Relaxed structures: amorphous Si65Al35 oxynitride with 53% N

A learned potential made each cell by melting and quenching, and DFT then relaxed it at 0 K.

A cell of the glass, with its volume free (Al15N33O29Si28), relaxed in r2SCAN+rVV10:
105
Lattice="10.6923 0 0 0 10.6923 0 0 0 10.6923" pbc="T T T"
O 9.724 0.434 0.086
N 4.409 6.285 0.138
N 6.349 1.501 0.225
N 6.679 9.333 0.159
Si 10.408 9.797 0.637
Al 9.074 3.726 0.863
N 2.23 4.646 0.988
N 1.409 9.591 1.007
Si 3.965 4.993 1.244
O 7.944 4.921 1.334
N 4.603 3.413 1.406
Si 8.167 6.499 1.536
Al 4.224 7.497 1.596
O 8.445 2.182 1.72
Si 6.54 9.101 1.875
Al 6.625 1.43 2.107
N 10.482 3.539 2.082
N 9.724 9.315 2.1
N 6.847 7.385 2.22
N 2.493 7.471 2.197
N 4.856 9.08 2.219
Si 1.443 3.861 2.338
O 4.656 1.025 2.508
N 2.22 2.379 2.641
O 9.442 6.684 2.572
Si 1.729 8.887 2.623
N 7.286 10.503 2.623
Si 3.932 2.509 2.826
N 4.339 5.883 2.785
Si 9.51 2.487 3.007
O 6.469 2.715 3.204
Si 4.171 10.259 3.199
Si 9.806 8.068 3.345
Si 8.837 10.262 3.267
Si 2.749 6.309 3.419
N 2.499 10.185 3.41
O 1.78 4.999 3.516
Al 5.976 6.394 3.641
Al 1.483 1.011 3.667
N 10.059 0.96 3.803
N 0.693 8.166 3.937
O 4.124 2.853 4.401
N 8.754 8.964 4.367
N 8.807 3.019 4.491
Si 7.095 3.39 4.5
N 6.869 5.057 4.465
O 4.931 10.283 4.647
O 2.848 6.99 4.946
O 1.732 1.488 5.288
Si 1.345 7.638 5.444
Si 9.458 1.801 5.508
N 6.195 7.289 5.635
O 6.469 2.709 5.831
Al 7.921 8.335 5.835
Si 7.244 5.856 5.902
Al 4.771 2.471 5.972
N 8.733 6.656 6.007
O 8.326 0.83 6.09
Si 4.997 10.157 6.234
N 0.83 6.231 6.265
Si 1.365 2.272 6.591
O 6.612 9.836 6.566
N 1.325 8.794 6.748
O 1.912 3.818 6.753
O 4.483 0.879 6.859
N 10.398 2.145 6.91
Si 9.981 6.024 6.921
Al 2.344 5.487 7.026
N 4.173 8.858 6.969
Si 5.264 7.506 7.107
O 6.912 5.074 7.26
O 8.913 9.325 7.27
Si 7.863 10.624 7.34
O 4.327 3.489 7.359
O 9.723 4.69 7.729
N 4.295 6.188 7.709
O 2.272 1.764 7.844
Si 2.659 8.931 7.818
Al 10.524 8.87 7.89
Al 5.494 4.6 8.045
O 10.014 7.133 8.227
O 6.357 7.73 8.328
Al 10.081 3.21 8.474
Al 2.857 3.31 8.474
Al 3.5 0.75 8.672
N 7.543 0.479 8.865
N 2.164 10.196 8.895
N 2.511 5.115 8.995
Si 3.587 6.423 9.33
N 2.678 7.843 9.261
O 4.833 10.497 9.262
O 0.866 3.362 9.506
O 3.818 2.25 9.702
O 5.723 3.975 9.656
Si 6.237 0.017 9.94
O 8.983 2.995 9.904
Si 9.972 7.096 9.88
Al 7.015 7.87 9.885
N 10.665 8.729 9.87
Si 1.787 9.074 10.108
Si 1.381 4.75 10.224
Al 8.338 1.391 10.313
O 0.134 5.811 10.401
Si 5.165 2.774 10.583
N 8.467 7.071 10.597

A cell of the glass, with its volume free (Al15N31O28Si26), relaxed in r2SCAN+rVV10:
100
Lattice="10.3788 0 0 0 10.3788 0 0 0 10.3788" pbc="T T T"
Si 3.859 5.911 0.082
Al 1.188 3.103 0.174
O 8.125 3.926 0.306
O 2.047 0.996 0.392
Al 6.781 7.538 0.417
Si 4.242 3.124 0.689
N 4.829 7.315 0.689
Si 3.954 8.822 0.679
Al 7.111 2.506 0.796
N 2.234 6.253 0.79
N 5.021 10.087 0.834
N 4.85 4.748 0.897
N 9.887 7.127 1.287
Al 8.95 5.196 1.361
Si 8.608 10.091 1.406
O 7.959 1.166 1.534
N 7.291 6.142 1.672
N 7.37 8.895 1.723
Al 2.343 1.486 2.045
O 0.987 2.749 1.951
Si 6.105 4.942 2.056
N 3.772 2.56 2.233
O 3.475 8.683 2.273
Si 1.935 6.404 2.544
Al 5.952 9.934 2.526
N 6.588 3.38 2.559
O 9.684 9.713 2.617
Al 4.677 7.234 2.651
Si 10.042 8.14 2.764
Al 7.325 7.533 3.043
N 9.214 4.265 3.111
N 1.009 5.268 3.248
N 1.272 7.915 3.173
Si 0.516 3.658 3.257
O 3.364 6.326 3.314
N 2.039 0.353 3.385
Al 5.111 2.504 3.441
O 5.577 5.724 3.418
Si 2.419 9.127 3.499
N 5.72 8.329 3.729
N 5.838 0.868 3.837
Al 7.867 3.406 3.958
N 8.924 7.436 4.056
Al 9.881 5.758 4.196
N 0.984 2.754 4.662
Al 4.265 5.393 4.692
O 8.32 1.879 4.761
O 3.292 8.882 4.831
Si 1.689 1.129 4.853
O 5.235 3.649 4.963
Si 6.968 0.824 5.051
Si 4.77 8.326 5.249
N 8.064 9.919 5.221
O 2.887 4.604 5.296
O 0.591 0.212 5.586
Al 9.377 0.718 5.749
Si 8.507 8.36 5.677
N 2.977 1.726 5.808
O 7.59 4.08 5.765
O 9.988 5.113 5.763
Si 2.195 3.302 5.852
N 4.61 6.771 5.922
O 5.284 9.443 6.381
Si 5.923 3.595 6.486
N 6.367 1.758 6.631
O 9.76 7.964 6.671
Si 8.864 4.61 6.752
N 7.412 7.924 6.901
Al 4.252 1.337 7.064
O 5.946 5.031 7.297
O 8.938 0.746 7.534
O 4.479 3.142 7.53
O 1.949 3.681 7.462
Si 4.909 6.312 7.542
Si 6.226 8.853 7.666
O 9.333 3.461 7.779
O 8.479 5.71 7.824
Si 7.384 1.185 8.019
Si 8.8 7.293 7.968
O 1.201 0.144 8.423
Si 3.258 3.972 8.416
O 5.321 7.683 8.394
N 3.898 0.583 8.696
N 3.788 5.614 8.71
N 6.497 10.273 8.685
Al 10.043 0.558 9.043
N 0.083 7.264 9.103
O 7.813 2.194 9.223
Si 2.44 0.118 9.417
Si 9.166 3.435 9.43
N 7.983 7.705 9.478
Si 5.232 0.625 9.781
O 10.236 2.194 9.773
N 2.91 3.42 9.982
O 2.728 8.977 10.045
Si 9.474 8.121 10.19
N 0.02 4.639 10.318
Si 0.676 6.24 10.314
N 5.502 2.203 10.356
N 9.501 9.812 10.369

A cell of the glass, with its volume free (Al14N32O29Si28), relaxed in r2SCAN+rVV10:
103
Lattice="10.7061 0 0 0 10.7061 0 0 0 10.7061" pbc="T T T"
Si 0.158 0.764 0.11
N 4.409 10.292 0.144
Si 9.17 6.145 0.183
O 10.362 7.402 0.254
Si 7.224 2.231 0.62
N 3.973 4.394 0.575
N 2.493 6.639 0.607
Si 2.345 4.933 0.823
Al 4.463 7.002 0.918
Si 9.733 8.907 0.998
O 8.191 8.463 1.253
O 8.381 1.555 1.511
O 8.459 5.577 1.5
N 6.031 2.781 1.666
O 2.616 9.575 1.683
Si 4.386 9.854 1.736
O 0.302 0.894 1.808
Si 5.008 4.105 1.808
N 5.332 8.388 1.921
O 5.202 5.717 2.213
O 10.665 9.038 2.279
N 1.853 4.568 2.419
Si 6.979 8.468 2.407
Si 9.629 1.563 2.576
Al 1.238 10.153 2.702
O 9.984 3.071 2.932
N 4.533 0.271 3.021
Si 8.434 5.631 3.105
O 7.447 7.027 3.147
Al 5.305 1.902 3.182
O 4.236 3.542 3.249
Al 0.299 4.363 3.359
O 7.292 9.603 3.46
O 9.359 0.553 3.738
Al 6.065 6.026 3.746
Si 2.878 4.475 3.8
N 7.277 4.599 3.786
N 9.939 5.793 3.844
N 1.962 -0.001 4.275
O 3.705 8.692 4.443
Si 3.683 10.303 4.393
O 6.316 2.19 4.645
Al 8.593 9.911 4.582
O 1.851 3.473 4.704
N 3.203 5.768 4.807
Si 7.256 3.542 5.119
N 9.579 8.45 5.24
Si 9.804 6.764 5.318
N 5.874 6.907 5.253
Al 4.151 7.308 5.342
N 4.474 0.241 5.75
Si 1.246 0.141 5.818
O 7.657 0.12 5.874
N 8.675 2.947 5.894
Al 6.13 0.938 5.985
N 10.298 0.126 6.126
O 0.511 6.542 6.089
Si 2.296 3.068 6.317
Al 2.114 5.951 6.294
N 8.571 5.986 6.263
N 6.374 4.411 6.356
Si 6.848 6.13 6.39
Al 8.95 1.229 6.46
N 3.96 2.763 6.601
Si 10.368 9.17 6.591
N 1.941 1.426 6.673
N 1.458 9.272 6.681
Al 9.204 4.384 6.858
Si 3.611 1.068 6.953
N 1.803 4.401 7.19
Si 5.271 3.557 7.327
N 3.407 7.205 7.303
N 6.189 2.023 7.628
N 6.298 6.797 7.83
Si 2.394 8.52 7.825
O 9.718 8.855 8.012
O 3.853 0.112 8.263
O 8.544 0.869 8.303
N 10.141 3.945 8.323
Si 4.745 6.402 8.436
N 4.553 4.668 8.491
Si 0.997 4.641 8.645
Si 7.333 1.862 8.836
O 0.901 6.283 8.945
Al 8.776 9.852 9.048
Si 6.769 7.501 9.307
O 7.253 9.041 9.282
N 2.019 8.621 9.458
Al 4.826 0.739 9.624
O 4.176 2.321 9.604
Si 3.662 3.801 9.715
Si 9.558 3.487 9.828
O 8.059 6.579 9.842
N 7.879 3.11 9.935
N 1.961 4.129 9.976
N 5.178 7.106 9.96
O 6.6 1.099 10.168
Si 1.398 7.23 10.182
O 1.627 0.595 10.279
O 10.324 2.21 10.408
Al 2.671 9.972 10.538
N 9.792 10.161 10.575
O 10.066 4.812 10.664

A cell of the glass, with its volume free (Al14N32O27Si27), relaxed in r2SCAN+rVV10:
100
Lattice="10.5332 0 0 0 10.5332 0 0 0 10.5332" pbc="T T T"
O 10.448 5.216 0.434
Si 4.687 6.231 0.463
N 5.962 0.801 0.554
N 5.826 7.555 0.647
Al 5.063 2.704 0.733
N 5.567 4.753 0.761
N 1.111 1.492 0.945
Si 9.975 0.945 1.001
N 9.977 9.633 1.075
O 8.044 5.164 1.177
Si 4.501 0.317 1.253
N 3.671 6.876 1.604
N 4.021 1.738 2
Si 4.891 8.06 1.971
Si 6.751 4.677 2.052
Si 10.506 5.514 2.059
O 9.377 1.642 2.349
O 1.554 5.5 2.344
N 4.138 9.559 2.303
Al 2.227 1.774 2.422
O 6.16 3.219 2.52
N 9.808 7.031 2.513
Si 10.458 8.683 2.542
Si 2.388 6.828 2.651
N 1.638 8.366 2.688
O 9.898 4.219 2.81
O 5.522 7.725 3.398
Si 2.774 9.459 3.428
O 1.988 0.365 3.516
Al 4.61 2.808 3.546
Si 9.6 2.771 3.495
O 2.728 3.044 3.571
O 7.103 5.471 3.574
Al 8.669 6.614 3.885
N 10.013 9.725 3.876
O 7.331 0.242 4.035
O 3.094 6.666 4.097
N 0.358 2.236 4.449
O 8.306 2.916 4.416
O 4.83 1.38 4.489
N 7.847 8.116 4.496
Si 8.468 9.691 4.569
N 4.788 4.49 4.716
Al 0.607 0.402 4.757
Si 6.193 8.145 4.792
Si 1.768 3.029 4.905
Si 6.043 0.546 5.017
O 2.96 9.109 4.994
Si 6.224 5.289 5.123
Si 3.442 5.49 5.118
O 9.582 5.71 5.079
N 1.974 4.624 5.379
O 5.657 9.529 5.465
O 5.809 6.808 5.687
O 2.356 1.969 6.012
Al 7.846 3.043 6.036
N 0.523 7.801 6.201
N 6.636 1.582 6.32
Al 2.294 8.161 6.306
N 8.558 10.019 6.282
N 7.246 4.726 6.38
Si 10.207 6.398 6.38
O 0.579 10.472 6.503
N 3.204 6.397 6.731
Si 1.989 5.058 7.011
Al 9.861 8.943 6.952
Si 7.929 0.721 7.172
O 8.856 6.894 7.268
O 8.77 2.227 7.433
O 0.468 5.411 7.444
Si 2.765 2.105 7.584
Si 7.771 5.719 7.71
O 2.4 9.313 7.839
N 4.204 1.212 7.863
N 2.597 3.785 7.89
Si 5.787 1.728 7.969
Al 4.614 6.916 7.998
Si 1.055 10.311 8.073
N 6.931 0.543 8.524
N 6.447 6.406 8.52
N 4.966 8.621 8.545
Al 3.904 10.03 8.624
N 1.657 1.246 8.67
N 10.261 9.425 8.736
N 6.272 3.054 8.95
N 8.445 4.74 9.047
Al 8.242 2.843 9.109
Al 5.995 4.796 9.398
Al 3.096 4.284 9.498
N 4.113 5.747 9.452
Al 6.39 8.104 9.537
O 9.093 7.253 10.128
Si 9.439 8.876 10.146
O 7.768 9.307 10.074
Si 7.332 0.442 10.174
N 8.771 1.419 10.318
Si 2.312 1.493 10.261
N 3.384 2.81 10.343
O 3.389 0.111 10.396
Si 8.989 5.635 10.397

A cell of the glass, with its volume free (Al15N33O29Si28), relaxed in r2SCAN+rVV10:
105
Lattice="10.9311 0 0 0 10.9311 0 0 0 10.9311" pbc="T T T"
O 0.024 5.805 0.103
O 9.153 1.883 0.216
Al 10.87 2.15 0.345
O 7.155 0.424 0.427
N 8.611 7.185 0.359
Al 0.921 4.457 0.612
Al 10.888 9.803 0.628
O 0.683 0.587 0.671
Si 6.252 1.681 0.818
O 4.501 3.566 0.853
Si 2.299 0.865 0.98
O 8.639 4.831 1.013
Si 4.467 10.323 1.518
O 5.04 0.964 1.62
O 10.688 3.354 1.614
N 2.387 4.886 1.613
O 6.995 2.761 1.78
Al 8.888 3.217 1.818
N 2.789 10.431 1.813
O 2.378 2.215 1.869
Si 3.333 3.539 1.972
Al 8.197 6.366 2.105
O 2.26 7.549 2.159
N 10.888 9.298 2.428
Si 2.62 6.106 2.719
Al 1.779 9.143 2.69
N 5.182 9.388 2.74
O 6.99 7.532 2.811
Al 6.093 3.71 3.014
O 6.937 5.224 3.077
N 4.285 3.62 3.331
Si 6.716 8.941 3.547
O 8.761 2.765 3.551
N 9.443 6.91 3.635
Si 9.894 8.612 3.605
N 4.131 6.523 3.742
Si 4.233 8.355 3.851
N 8.276 9.526 4.139
N 1.898 5.471 4.198
Al 6.134 6.422 4.185
N 2.726 9.055 4.35
Si 4.383 2.872 4.833
N 6.231 3.028 4.807
N 5.693 8.294 4.84
O 3.638 1.472 4.962
Si 7.995 2.562 4.956
Si 0.834 4.514 5.035
Si 3.347 5.638 5.196
N 10.835 8.372 5.205
O 1.049 2.993 5.327
Si 9.882 6.734 5.3
Al 2.938 10.824 5.274
N 1.13 0.049 5.702
Al 1.771 8.055 5.652
Si 8.164 10.288 5.728
N 8.118 1.097 5.795
N 3.787 4.119 5.94
N 10.625 5.284 5.924
N 6.209 5.748 5.933
N 8.282 3.765 6.153
Si 6.64 4.104 6.212
O 4.224 10.15 6.188
Si 0.115 9.802 6.342
N 2.784 6.748 6.355
Si 5.414 9.12 6.361
Al 0.834 1.683 6.47
O 8.856 6.984 6.536
N 6.945 9.706 6.731
N 9.571 10.382 6.843
Si 9.019 1.055 7.292
O 10.157 2.276 7.295
Al 9.64 4.201 7.287
O 1.07 8.849 7.393
Si 5.884 6.496 7.47
N 4.991 7.975 7.527
N 5.886 3.346 7.552
Si 4.318 4.065 7.639
Si 3.588 6.994 7.849
O 1.607 1.511 7.986
Si 8.736 6.719 8.148
N 4.56 5.649 8.185
O 7.153 6.579 8.421
Al 6.729 10.168 8.494
Al 6.313 1.865 8.552
N 5.305 0.363 8.659
N 8.03 0.922 8.737
N 3.413 3.305 8.801
O 2.896 9.979 8.815
N 9.368 5.274 8.852
O 9.336 8.017 8.894
O 2.517 7.418 8.973
Si 1.764 8.852 8.985
Si 2.097 2.348 9.236
Si 4.034 10.807 9.603
O 7.106 9.08 9.747
N 1.013 3.116 10.237
O 6.012 2.41 10.267
Al 4.293 2.85 10.276
Si 8.542 8.556 10.259
O 0.907 9.055 10.291
Si 8.489 0.521 10.44
N 3.12 1.246 10.374
Si 9.403 5.759 10.656
N 9.321 10.037 10.723
O 4.582 9.913 10.881
